Relaxed structures from a DFT study of C on Si's site next to interstitial C in SiC (P63mc); 4H polytype

They can include metastable forms, forms that only their symmetry keeps from distorting, and reference structures, such as a clean host or a free molecule. Many lattices were held, and may come from another functional. Learned potentials proposed many of the starting structures, and made any amorphous part.

A supercell with the defect (50 C and 47 Si atoms, charge -1, net moment 1 μB), relaxed in r2SCAN:
97
Lattice="9.2337 5.3311 0 -9.2337 5.3311 0 0 5.3311 10.0772" pbc="T T T"
Si -6.177 5.314 0.044
Si -3.056 5.313 0.044
Si 0.012 5.35 -0.001
C -4.617 7.493 0.473
C -1.525 2.639 1.89
C 1.568 2.646 1.892
C -6.185 5.273 1.925
C -3.048 5.272 1.924
C 0.003 5.31 1.893
C 3.065 5.31 1.866
C 6.168 5.31 1.865
C -1.567 7.978 1.892
C 1.526 7.969 1.889
C 4.617 7.977 1.888
C -0.001 10.64 1.892
C -4.615 7.737 1.964
Si 4.617 4.327 2.311
Si 0.014 1.756 2.511
Si -4.615 4.414 2.534
Si -1.519 4.403 2.53
Si 1.553 4.428 2.518
Si -0.013 7.087 2.511
Si 3.079 7.074 2.51
Si 6.157 7.075 2.51
Si 1.521 9.733 2.529
Si -1.55 9.759 2.517
Si -6.187 7.027 2.582
Si -3.042 7.027 2.582
C -4.615 9.739 4.343
C -1.529 4.426 4.422
C 1.547 4.437 4.421
C -6.174 7.094 4.449
C -0.004 7.098 4.409
C 3.081 7.094 4.406
C 6.155 7.094 4.406
C -1.544 9.768 4.42
C 1.531 9.757 4.422
C 4.619 9.765 4.424
C 0.006 12.429 4.41
C -3.057 7.094 4.45
Si -3.07 5.326 5.044
Si 0.006 5.326 5.042
Si 3.108 5.314 5.026
Si -4.616 8 5.027
Si 1.537 7.981 5.032
Si 4.617 7.982 5.034
Si 7.697 7.981 5.033
Si -3.106 10.645 5.026
Si -0.005 10.657 5.042
Si 3.072 10.657 5.042
Si -7.7 7.996 5.052
Si -1.532 7.996 5.053
C 0.004 5.345 6.93
C -4.617 8.019 6.922
C -1.531 8.019 6.937
C 1.541 8.002 6.914
C 4.617 8.013 6.917
C -6.133 10.684 6.948
C -3.101 10.683 6.947
C -0.004 10.676 6.93
C 3.076 10.689 6.908
C 6.158 10.689 6.909
C -1.541 13.334 6.914
C 1.532 13.35 6.936
Si 3.081 8.917 7.516
Si 6.151 8.917 7.517
Si 4.616 11.578 7.546
Si -1.536 6.241 7.561
Si 1.55 6.231 7.564
Si -6.156 8.905 7.565
Si -3.079 8.905 7.565
Si 0.015 8.901 7.563
Si -4.618 11.611 7.646
Si -1.551 11.562 7.564
Si 1.535 11.572 7.56
Si -0.016 14.231 7.562
C -1.529 6.257 9.449
C 3.161 8.992 9.361
C 6.071 8.993 9.36
C 1.53 11.586 9.447
C 4.616 11.61 9.432
C 1.555 6.232 9.463
C -6.174 8.895 9.46
C -3.061 8.894 9.46
C 0.058 8.905 9.458
C -1.556 11.564 9.463
C -0.059 14.235 9.456
C -4.617 11.577 9.641
C 4.617 8.793 9.954
Si -0.009 5.349 10.076
Si -4.616 8.016 10.073
Si -1.503 8.01 10.074
Si 1.645 8.02 10.07
Si 3.098 10.698 10.061
Si 6.137 10.699 10.061
Si 1.505 13.34 10.074
Si -1.645 13.351 10.069

A supercell with the defect (50 C and 47 Si atoms, charge -1, net moment 1 μB), relaxed in HSE06:
97
Lattice="9.2337 5.3311 0 -9.2337 5.3311 0 0 5.3311 10.0772" pbc="T T T"
Si -6.176 5.316 0.044
Si -3.056 5.315 0.044
C -4.617 7.494 0.474
C -1.525 2.638 1.89
C 1.568 2.646 1.892
C -6.185 5.272 1.925
C -3.048 5.271 1.925
C 0.003 5.31 1.893
C 3.066 5.309 1.866
C 6.168 5.309 1.866
C -1.567 7.978 1.892
C 1.526 7.968 1.89
C 4.617 7.976 1.888
C -0.001 10.64 1.892
C -4.615 7.736 1.96
Si 4.617 4.323 2.306
Si 0.014 1.756 2.511
Si -4.615 4.413 2.534
Si -1.518 4.402 2.531
Si 1.553 4.427 2.518
Si -0.013 7.087 2.511
Si 3.079 7.073 2.51
Si 6.157 7.074 2.51
Si 1.52 9.732 2.53
Si -1.55 9.758 2.518
Si -6.187 7.027 2.582
Si -3.042 7.027 2.582
C -4.615 9.739 4.34
C -1.528 4.426 4.423
C 1.547 4.437 4.421
C -6.174 7.094 4.449
C -0.004 7.098 4.41
C 3.081 7.094 4.406
C 6.155 7.094 4.406
C -1.544 9.768 4.421
C 1.531 9.756 4.422
C 4.619 9.765 4.424
C 0.006 12.429 4.41
C -3.057 7.094 4.451
Si -3.07 5.326 5.043
Si 0.006 5.325 5.042
Si 3.109 5.313 5.026
Si -4.616 8 5.027
Si 1.537 7.981 5.032
Si 4.617 7.981 5.033
Si 7.697 7.981 5.033
Si -3.107 10.644 5.026
Si -0.005 10.657 5.042
Si 3.072 10.656 5.042
Si -7.7 7.996 5.053
Si -1.532 7.996 5.053
C 0.004 5.345 6.931
C -4.617 8.02 6.921
C -1.531 8.019 6.938
C 1.54 8.002 6.914
C 4.617 8.013 6.916
C -6.132 10.684 6.949
C -3.102 10.684 6.948
C -0.004 10.677 6.93
C 3.075 10.689 6.908
C 6.158 10.689 6.909
C -1.541 13.334 6.915
C 1.532 13.35 6.937
Si 3.081 8.917 7.515
Si 6.151 8.917 7.516
Si 4.616 11.578 7.546
Si -1.536 6.241 7.561
Si 1.55 6.231 7.564
Si -6.156 8.905 7.565
Si -3.079 8.905 7.565
Si 0.015 8.901 7.564
Si -4.618 11.612 7.649
Si -1.552 11.562 7.565
Si 1.535 11.572 7.561
Si -0.016 14.232 7.563
C -1.53 6.257 9.449
C 3.167 8.99 9.361
C 6.064 8.991 9.36
C 1.531 11.586 9.448
C 4.616 11.611 9.431
C 1.555 6.233 9.463
C -6.174 8.896 9.461
C -3.061 8.896 9.461
C 0.06 8.905 9.459
C -1.556 11.564 9.463
C -0.061 14.235 9.457
C -4.617 11.583 9.644
C 4.617 8.796 9.955
Si -0.01 5.35 10.075
Si -4.616 8.017 10.073
Si -1.502 8.011 10.074
Si 1.649 8.022 10.069
Si 0.012 10.681 10.076
Si 3.1 10.696 10.061
Si 6.135 10.697 10.06
Si 1.504 13.341 10.073
Si -1.649 13.352 10.068

A supercell with the defect (50 C and 47 Si atoms, charge -1, net moment 1 μB), relaxed in PBEsol:
97
Lattice="9.2337 5.3311 0 -9.2337 5.3311 0 0 5.3311 10.0772" pbc="T T T"
Si -0.009 0.018 -0.001
Si -6.179 5.313 0.046
Si -3.053 5.313 0.045
Si 0.011 5.35 0
C -4.616 7.486 0.468
C -1.525 2.637 1.89
C 1.568 2.646 1.892
C -6.184 5.274 1.926
C -3.048 5.272 1.925
C 0.004 5.31 1.893
C 3.07 5.307 1.868
C 6.163 5.309 1.868
C -4.613 7.745 1.945
C -1.567 7.979 1.892
C 1.526 7.967 1.89
C 4.617 7.978 1.888
C -0.001 10.64 1.892
Si 4.617 4.327 2.333
Si 0.015 1.755 2.51
Si -4.615 4.415 2.534
Si -1.517 4.402 2.53
Si 1.553 4.427 2.518
Si -0.014 7.086 2.511
Si 3.08 7.074 2.509
Si 6.156 7.075 2.51
Si 1.52 9.732 2.529
Si -1.55 9.759 2.517
Si -6.188 7.029 2.579
Si -3.038 7.027 2.582
C -4.615 9.737 4.339
C -1.528 4.425 4.422
C 1.547 4.437 4.421
C -6.172 7.095 4.448
C -0.005 7.097 4.408
C 3.081 7.093 4.405
C 6.155 7.093 4.406
C -1.545 9.768 4.421
C 1.531 9.756 4.421
C 4.619 9.765 4.425
C 0.007 12.428 4.408
C -3.058 7.094 4.451
Si -3.069 5.325 5.043
Si 0.006 5.326 5.042
Si 3.108 5.313 5.028
Si -4.616 7.997 5.029
Si 1.537 7.979 5.03
Si 4.618 7.981 5.033
Si 7.698 7.98 5.032
Si -3.106 10.645 5.028
Si -0.004 10.656 5.042
Si 3.072 10.656 5.04
Si -7.7 7.997 5.052
Si -1.531 7.996 5.053
C 0.003 5.346 6.931
C -4.617 8.019 6.922
C -1.531 8.02 6.938
C 1.539 8.001 6.912
C 4.617 8.013 6.918
C -6.131 10.685 6.949
C -3.104 10.684 6.948
C -0.004 10.677 6.93
C 3.075 10.69 6.908
C 6.158 10.69 6.911
C -1.541 13.333 6.914
C 1.532 13.351 6.937
Si 3.077 8.916 7.511
Si 6.153 8.917 7.515
Si 4.616 11.577 7.547
Si -1.536 6.243 7.561
Si 1.55 6.231 7.565
Si -6.156 8.905 7.565
Si -3.079 8.905 7.566
Si 0.016 8.902 7.564
Si -1.552 11.562 7.565
Si 1.535 11.573 7.56
Si -0.017 14.232 7.563
Si -4.618 11.612 7.653
C -1.529 6.258 9.449
C 3.176 8.987 9.364
C 6.053 8.99 9.366
C 1.53 11.587 9.447
C 4.615 11.609 9.434
C 1.556 6.234 9.463
C -6.175 8.895 9.46
C -3.06 8.894 9.46
C 0.065 8.906 9.459
C -1.557 11.565 9.463
C -0.066 14.235 9.457
C -4.617 11.587 9.646
C 4.615 8.776 9.924
Si -4.617 8.017 10.074
Si -1.499 8.014 10.075
Si 1.653 8.023 10.071
Si 3.094 10.701 10.063
Si 6.14 10.705 10.063
Si 1.501 13.343 10.074
Si -1.654 13.353 10.07

A supercell with the defect (50 C and 47 Si atoms, charge -1, net moment 1 μB), relaxed in RPBE:
97
Lattice="9.2337 5.3311 0 -9.2337 5.3311 0 0 5.3311 10.0772" pbc="T T T"
Si -6.179 5.313 0.044
Si -3.054 5.313 0.044
Si 0.011 5.35 0
C -4.617 7.488 0.471
C -1.525 2.637 1.89
C 1.567 2.646 1.892
C -6.184 5.273 1.925
C -3.047 5.272 1.924
C 0.003 5.31 1.893
C 3.068 5.309 1.869
C 6.165 5.309 1.868
C -1.566 7.979 1.891
C 1.526 7.968 1.89
C 4.617 7.977 1.888
C -0.001 10.64 1.892
C -4.614 7.742 1.956
Si 4.617 4.327 2.323
Si 0.015 1.755 2.51
Si -4.615 4.415 2.534
Si -1.517 4.402 2.531
Si 1.552 4.427 2.519
Si -0.014 7.086 2.511
Si 3.079 7.074 2.51
Si 6.157 7.075 2.51
Si 1.52 9.732 2.529
Si -1.55 9.759 2.518
Si -6.19 7.028 2.582
Si -3.038 7.027 2.583
C -4.615 9.738 4.336
C -1.528 4.426 4.422
C 1.547 4.437 4.421
C -6.173 7.095 4.45
C -0.005 7.098 4.408
C 3.081 7.093 4.405
C 6.155 7.094 4.406
C -1.544 9.768 4.421
C 1.531 9.756 4.421
C 4.619 9.765 4.424
C 0.007 12.428 4.409
C -3.058 7.095 4.452
Si -3.07 5.325 5.042
Si 0.006 5.326 5.042
Si 3.109 5.313 5.027
Si -4.616 7.999 5.027
Si 1.537 7.98 5.03
Si 4.617 7.981 5.033
Si 7.698 7.98 5.032
Si -3.107 10.644 5.027
Si -0.005 10.656 5.042
Si 3.072 10.656 5.04
Si -7.701 7.997 5.053
Si -1.531 7.997 5.053
C 0.004 5.346 6.931
C -4.617 8.02 6.921
C -1.531 8.02 6.938
C 1.539 8.001 6.913
C 4.617 8.012 6.917
C -6.131 10.684 6.948
C -3.104 10.684 6.947
C -0.004 10.677 6.93
C 3.075 10.69 6.908
C 6.158 10.69 6.91
C -1.54 13.333 6.914
C 1.532 13.351 6.937
Si 3.078 8.916 7.512
Si 6.153 8.916 7.514
Si 4.616 11.577 7.547
Si -1.536 6.242 7.562
Si 1.55 6.231 7.565
Si -6.156 8.905 7.565
Si -3.079 8.905 7.565
Si 0.015 8.901 7.564
Si -1.552 11.562 7.565
Si 1.535 11.572 7.561
Si -0.016 14.232 7.563
Si -4.618 11.611 7.651
C -1.53 6.257 9.45
C 3.167 8.988 9.362
C 6.064 8.99 9.362
C 1.531 11.586 9.448
C 4.616 11.611 9.433
C 1.555 6.233 9.463
C -6.175 8.895 9.46
C -3.06 8.895 9.46
C 0.063 8.905 9.459
C -1.556 11.565 9.462
C -0.064 14.235 9.457
C -4.617 11.583 9.64
C 4.616 8.79 9.942
Si -0.009 5.349 10.076
Si -4.617 8.018 10.074
Si -1.5 8.013 10.074
Si 1.65 8.022 10.07
Si 3.096 10.7 10.063
Si 6.138 10.703 10.063
Si 1.502 13.343 10.074
Si -1.65 13.353 10.069
